Relaxed surfaces of KCu2PaSe4 (C2/m)

Miller indices refer to the conventional cell with roughly a = 14.3 Å, b = 4.1 Å, c = 9.2 Å, beta = 132.5°. A slab's termination, or an adsorbate's site, needn't be the most stable one. Unless it was free, the lattice is the bulk crystal's, which may come from another functional.

A (001) slab (8 Cu, 4 K, 4 Pa and 16 Se atoms), relaxed in r2SCAN:
32
Lattice="7.4295 0 0 -2.2281 7.8262 0 0 0 29.7696" pbc="T T F"
K 2.074 6.932 8.208
Se 1.676 0.464 9.608
Se 0.555 4.4 9.613
Se 5.394 1.545 9.968
Se 4.283 5.441 9.979
Cu 3.364 0.958 11.274
Pa 0.277 2.194 11.327
Cu 2.247 4.869 11.279
Cu 4.623 3.428 11.37
Pa -0.852 6.103 11.363
Cu 3.529 7.354 11.382
Se 2.598 2.853 12.676
Se 1.49 6.771 12.683
Se 7.41 0.009 13.078
Se 6.29 3.892 13.069
K 4.671 1.331 14.885
K 3.555 5.241 14.885
Se 1.936 2.681 16.701
Se 0.816 6.563 16.692
Se 5.628 3.719 17.094
Se 4.508 7.627 17.086
Pa 1.649 0.469 18.407
Cu 3.604 3.144 18.4
Pa 0.52 4.379 18.442
Cu 2.469 7.044 18.388
Cu 5.979 1.703 18.491
Cu 4.862 5.614 18.496
Se 3.944 1.131 19.791
Se 2.833 5.027 19.802
Se 0.242 2.172 20.157
Se -0.879 6.108 20.161
K 3.924 7.466 21.561

A (001) slab (4 Cu, 2 K, 2 Pa and 8 Se atoms), relaxed in r2SCAN with the first 7 atoms held:
16
Lattice="4.0686 0 0 2.0343 7.1456 0 0 0 27.9444" pbc="T T F"
Se 2.034 7.112 11.234
K 4.069 4.856 13.06
Se 2.034 2.6 14.885
Se 2.034 6.445 15.254
Pa 4.069 1.711 16.612
Cu 2.034 4.337 16.568
Cu 4.069 6.229 16.656
Se 4.069 1.761 7.854
Se 4.069 5.565 8.154
Pa 2.034 0.846 9.491
Cu 4.069 3.536 9.515
Cu 2.034 5.342 9.512
Se 2.034 3.288 10.907
Se 4.069 4.123 18.023
Se 2.034 0.82 18.42
K 2.034 5.859 19.63

A (10-1) slab (6 Cu, 3 K, 3 Pa and 12 Se atoms), relaxed in r2SCAN:
24
Lattice="4.0686 0 0 0 10.7001 0 0 0 28.8132" pbc="T T F"
Se 0 4.861 7.758
Cu 0 7.183 8.181
Se 2.034 8.1 8.899
Pa 2.034 5.338 9.597
K 0 10.566 9.853
Se 2.034 2.596 10.17
Cu 0 3.374 11.363
Se 0 5.792 11.5
Se 2.034 10.186 12.54
Cu 2.034 1.915 12.565
Se 0 2.699 13.757
Pa 0 0.014 14.407
K 2.034 5.364 14.407
Se 0 8.029 15.056
Cu 2.034 8.813 16.249
Se 2.034 0.542 16.273
Se 0 4.937 17.313
Cu 0 7.355 17.45
Se 2.034 8.132 18.643
K 0 0.162 18.96
Pa 2.034 5.39 19.216
Se 2.034 2.628 19.914
Cu 0 3.545 20.633
Se 0 5.867 21.055
